Relaxed point defects in In3AlAs4 (P-43m)

Each is one defect in a periodic cell, named by the atoms that it adds and removes. Nearby atoms may have rearranged, and its site needn't be the most stable one. Unless it was free, the lattice is the bulk crystal's, which may come from another functional.

Pt in place of one Al atom (Al5As24In18Pt, charge +1, atomic moments summing to 1.3 μB), relaxed in r2SCAN+rVV10:
48
Lattice="-5.9717 -5.9717 5.9717 -5.9717 5.9717 5.9717 -5.9717 0 -11.9433" pbc="T T T"
As -7.437 1.449 -7.395
In -8.957 -3.036 -5.989
Al -6.005 0.003 -5.976
In -8.963 3.046 -5.958
As -7.431 -1.445 -4.556
As -4.571 1.448 -4.571
As -10.518 1.464 -4.56
As -10.501 -4.655 -4.529
In -14.856 0.013 -3.051
In -3.053 -0.029 -3.051
In -11.944 -3.031 -2.996
In -5.979 -2.983 -2.999
In -8.962 0.015 -3.006
In -11.91 3.043 -3.002
As -10.508 -1.439 -1.462
As -13.346 1.442 -1.464
As -4.573 -1.412 -1.435
As -7.402 1.423 -1.436
As -10.51 4.562 -1.407
In -8.96 -2.973 -0.003
Al -11.923 0.004 -0.02
Al -5.994 0.001 0.019
Pt -0.004 -0.003 0.003
In -8.958 2.968 -0.003
As -13.342 -1.413 1.432
As -1.45 -1.316 1.448
As -10.51 1.424 1.435
As -7.406 4.561 1.404
As -7.408 -1.444 1.46
As -4.575 1.443 1.461
In -11.936 -2.982 2.996
In -5.97 -3.032 2.993
In -14.861 -0.032 3.045
In -8.952 0.013 3.003
In -3.062 0.019 3.048
In -6.003 3.042 2.996
As -7.42 -4.653 4.531
As -4.577 -1.475 4.574
As -10.487 -1.442 4.554
As -13.348 1.449 4.566
As -7.396 1.464 4.557
In -8.961 -3.035 5.984
Al -11.913 0.005 5.972
Al -5.973 0.011 5.972
In -8.949 3.047 5.952
As -7.369 -1.475 7.369
As -10.478 1.448 7.395
As -10.503 -1.316 10.503

Pt in place of one Al atom (Al5As24In18Pt, charge -1), relaxed in r2SCAN+rVV10:
48
Lattice="-5.9717 -5.9717 5.9717 -5.9717 5.9717 5.9717 -5.9717 0 -11.9433" pbc="T T T"
As -7.43 -1.21 -10.48
As -7.487 1.46 -7.404
In -8.985 -3.117 -5.959
Al -6.033 0.019 -6.016
In -8.987 3.121 -6.006
As -7.443 -1.448 -4.589
As -10.53 1.512 -4.578
As -4.599 1.469 -4.624
As -10.441 -4.729 -4.47
In -14.793 -0.052 -3.083
In -3.075 -0.003 -3.124
In -11.903 -3.1 -3.02
In -5.978 -2.96 -3.007
In -8.98 0.03 -3.048
In -11.965 3.109 -3.033
As -10.52 -1.427 -1.482
As -4.555 -1.397 -1.461
As -13.322 1.446 -1.49
As -7.398 1.42 -1.465
As -10.502 4.557 -1.402
In -8.953 -2.932 -0.01
Al -11.921 0.019 -0.019
Al -5.977 0.013 0.003
In -8.949 2.961 -0.013
As -13.338 -1.398 1.443
As -10.494 1.422 1.447
As -7.393 4.555 1.383
As -7.377 -1.433 1.466
As -4.576 1.444 1.467
In -5.988 -3.104 3.001
In -11.914 -2.961 2.988
In -8.911 0.031 3.028
In -5.929 3.107 3.01
In -14.817 -0.003 3.105
In -3.107 -0.041 3.07
As -7.461 -4.726 4.457
As -4.607 -1.523 4.604
As -10.458 -1.439 4.569
As -13.299 1.475 4.607
As -7.365 1.513 4.562
In -8.918 -3.111 5.932
Pt -5.964 -5.908 5.964
Al -11.868 0.025 5.998
Al -5.965 0.015 5.966
In -8.904 3.124 5.99
As -7.321 -1.526 7.322
As -10.405 1.459 7.388
As -10.47 -1.218 10.47

Pt in place of one Al atom (Al5As24In18Pt, charge -3), relaxed in r2SCAN+rVV10:
48
Lattice="-5.9717 -5.9717 5.9717 -5.9717 5.9717 5.9717 -5.9717 0 -11.9433" pbc="T T T"
As -7.397 1.378 -7.466
In -8.977 2.954 -6.083
Al -5.966 0.001 -6.024
In -9.001 -3.007 -5.902
As -10.557 -4.588 -4.576
As -7.384 -1.4 -4.552
As -10.537 1.443 -4.555
As -4.557 1.434 -4.579
In -11.885 -3.012 -3.016
In -5.982 -2.965 -2.967
In -14.954 -0.121 -2.955
In -8.984 0.013 -3.011
In -2.962 0.055 -2.986
In -12.067 2.961 -2.998
As -7.403 1.435 -1.456
As -10.529 4.509 -1.466
As -10.545 -1.386 -1.411
As -4.506 -1.446 -1.434
As -13.428 1.389 -1.394
In -8.972 -2.946 -0.005
Al -11.99 0.004 0.032
Al -5.948 0.002 -0.047
In -8.972 2.985 -0.009
As -13.43 -1.446 1.418
As -7.394 -1.385 1.397
As -10.535 1.435 1.442
As -4.503 1.384 1.378
As -7.407 4.503 1.448
In -2.976 -0.131 2.935
In -11.955 -2.965 2.953
In -6.046 -3.007 2.998
In -8.953 0.012 2.997
In -14.968 0.059 2.969
In -5.869 2.953 2.976
As -10.556 -1.4 4.539
As -7.4 1.443 4.54
As -7.375 -4.585 4.555
As -4.571 -1.456 4.552
As -13.381 1.438 4.57
As -4.595 4.544 4.576
In -8.934 -3.007 5.883
Al -11.974 0.002 6.011
Al -5.984 -0.02 5.964
In -8.956 2.959 6.068
As -7.355 4.555 7.337
As -7.392 -1.46 7.377
As -10.538 1.383 7.446
Pt -11.944 0.001 11.92

Pt in place of one Al atom (Al5As24In18Pt, charge -2, atomic moments summing to 0.6 μB), relaxed in r2SCAN+rVV10:
48
Lattice="-5.9717 -5.9717 5.9717 -5.9717 5.9717 5.9717 -5.9717 0 -11.9433" pbc="T T T"
As -7.451 1.406 -7.434
Al -6.009 -0.002 -6.019
In -8.984 3.029 -6.043
In -9.001 -3.073 -5.93
As -7.423 -1.436 -4.569
As -4.592 1.444 -4.604
As -10.541 1.469 -4.568
As -10.511 -4.664 -4.522
In -3.03 0.029 -3.054
In -11.905 -3.065 -3.015
In -5.989 -2.971 -2.985
In -14.881 -0.095 -3.027
In -8.993 0.013 -3.029
In -12.017 3.023 -3.011
As -7.411 1.418 -1.458
As -10.542 -1.415 -1.447
As -4.54 -1.426 -1.45
As -13.383 1.406 -1.444
As -10.522 4.525 -1.432
In -8.972 -2.948 -0.008
Al -11.963 0.002 0.007
Al -5.975 -0.005 -0.021
In -8.965 2.968 -0.008
As -13.394 -1.426 1.434
As -7.397 -1.42 1.435
As -1.436 -1.337 1.424
As -10.524 1.422 1.444
As -4.551 1.4 1.422
As -7.41 4.525 1.42
In -6.027 -3.068 3
In -11.948 -2.971 2.971
In -3.053 -0.098 3.005
In -14.905 0.028 3.036
In -8.945 0.012 3.012
In -5.911 3.015 2.989
As -7.431 -4.66 4.509
As -4.6 -1.5 4.579
As -10.518 -1.429 4.554
As -13.349 1.447 4.591
As -7.391 1.467 4.55
In -8.94 -3.067 5.909
Al -11.93 0.003 6.005
Al -5.983 -0.012 5.965
In -8.941 3.034 6.021
As -7.364 -1.503 7.348
As -10.479 1.413 7.413
As -10.518 -1.348 10.497
Pt -11.949 -0.001 11.926

Pt in place of one Al atom (Al5As24In18Pt, atomic moments summing to 0.6 μB), relaxed in r2SCAN+rVV10:
48
Lattice="-5.9717 -5.9717 5.9717 -5.9717 5.9717 5.9717 -5.9717 0 -11.9433" pbc="T T T"
As -7.44 1.459 -7.388
As -10.579 -1.481 -7.333
In -8.979 -3.071 -5.978
Al -11.942 0.04 -5.97
Al -6.005 0.015 -5.972
In -8.954 3.086 -5.981
As -10.533 -4.697 -4.574
As -13.301 -1.486 -4.611
As -7.447 -1.442 -4.569
As -10.523 1.512 -4.564
As -4.562 1.455 -4.558
In -14.789 0.007 -3.109
In -11.923 -3.068 -3.024
In -5.985 -2.963 -2.999
In -8.975 0.036 -3.02
In -3.027 -0.003 -3.023
In -11.942 3.096 -3.012
As -10.515 -1.438 -1.477
As -16.376 -1.272 -1.52
As -13.333 1.457 -1.479
As -4.577 -1.397 -1.436
As -7.403 1.43 -1.436
As -10.504 4.573 -1.402
In -8.959 -2.953 0.002
Al -11.921 0.016 -0.025
Al -5.992 0.01 0.031
In -8.956 2.981 0.001
As -13.334 -1.396 1.441
As -10.507 1.431 1.442
As -7.407 4.574 1.405
As -7.398 -1.445 1.484
As -1.532 -1.257 1.518
As -4.58 1.454 1.477
In -5.98 -3.07 3.027
In -11.925 -2.963 3.002
In -14.882 -0.003 3.027
In -8.936 0.034 3.023
In -5.969 3.09 3.005
In -3.117 0.016 3.11
As -7.378 -4.697 4.581
As -10.468 -1.438 4.573
As -13.352 1.459 4.563
As -7.387 1.511 4.566
In -8.935 -3.07 5.974
Al -11.908 0.02 5.977
In -8.95 3.09 5.984
Pt -5.965 5.789 5.966
As -10.465 1.457 7.394

Pt in place of one Al atom (Al11As48In36Pt, charge +2, atomic moments summing to 0.6 μB), relaxed in r2SCAN+rVV10:
96
Lattice="5.9717 11.9433 5.9717 5.9717 5.9717 -11.9433 -5.9717 11.9433 -5.9717" pbc="T T T"
Pt 0.002 17.913 -17.911
In 2.985 11.968 -14.927
In 0.009 14.95 -14.92
As 1.435 16.491 -13.365
In 2.97 8.974 -11.938
Al -0.003 11.961 -11.936
In 2.997 14.927 -11.939
Al 0.01 17.914 -11.933
In 2.99 20.902 -11.938
Al 5.973 23.892 -11.938
As 4.55 10.505 -10.52
As 1.431 13.378 -10.513
As -1.427 16.495 -10.502
As 4.535 16.499 -10.512
As 1.425 19.354 -10.517
As 7.385 19.371 -10.528
As 4.538 22.475 -10.512
As 7.393 25.334 -10.516
In 5.957 8.947 -8.963
In -2.967 11.998 -8.967
In 2.988 11.95 -8.958
In 5.959 14.931 -8.969
In 0.017 14.95 -8.953
In 2.983 17.931 -8.958
In 8.92 17.921 -8.985
In 5.963 20.911 -8.956
In 2.979 23.893 -8.96
In 2.966 6.024 -8.94
In 0.005 8.981 -8.948
As 4.554 7.4 -7.389
As 1.441 10.523 -7.4
As 7.416 10.505 -7.419
As -1.408 13.374 -7.388
As 4.552 13.372 -7.404
As 1.436 16.503 -7.39
As 7.389 16.504 -7.407
As 10.529 19.283 -7.37
As 4.543 19.353 -7.399
As 1.423 22.462 -7.406
As 7.396 22.472 -7.405
As 4.524 25.327 -7.396
In 2.992 3.008 -5.959
Al 0.008 5.982 -5.968
In 2.991 8.974 -5.961
Al 0.016 11.942 -5.958
Al 5.974 11.937 -5.987
In -2.979 14.926 -5.988
In 2.985 14.926 -5.975
In 8.946 14.95 -5.997
Al -0.011 17.914 -5.964
Al 5.954 17.916 -5.97
In 2.979 20.903 -5.983
In -2.965 8.967 -5.95
As -4.549 13.291 -4.559
As 7.402 13.383 -4.551
As 10.537 16.537 -4.558
As 7.392 19.351 -4.555
As 1.436 7.402 -4.542
As -1.412 10.518 -4.531
As 4.551 10.527 -4.538
As 1.431 13.383 -4.543
As -1.44 16.481 -4.522
As 4.533 16.489 -4.543
As 1.422 19.361 -4.532
As 4.528 22.456 -4.54
In 0.001 2.996 -2.985
In 2.99 5.979 -2.98
In 0.016 8.953 -2.971
In 5.968 8.954 -2.986
In -2.949 11.932 -2.953
In 2.988 11.957 -2.987
In 0.009 14.931 -2.978
In 5.955 14.927 -2.99
In 2.981 17.922 -2.985
In -0.019 20.929 -2.979
As 1.425 4.534 -1.42
As -1.419 7.402 -1.422
As 4.542 7.403 -1.416
As 1.437 10.527 -1.43
As -1.41 13.385 -1.411
As 4.544 13.377 -1.424
As 1.43 16.503 -1.427
As 7.399 16.477 -1.438
As 4.549 19.349 -1.44
As -1.421 19.362 -1.419
As 1.426 22.508 -1.385
Al 0.003 5.971 0.004
In 2.981 8.961 -0.003
Al 0.004 11.936 0.005
Al 5.971 11.944 -0.008
In 2.986 14.938 -0.004
As 1.425 7.413 1.425
As 4.538 10.533 1.433
As 7.384 13.379 1.432
As 4.538 16.493 1.434
In 2.982 5.995 2.983
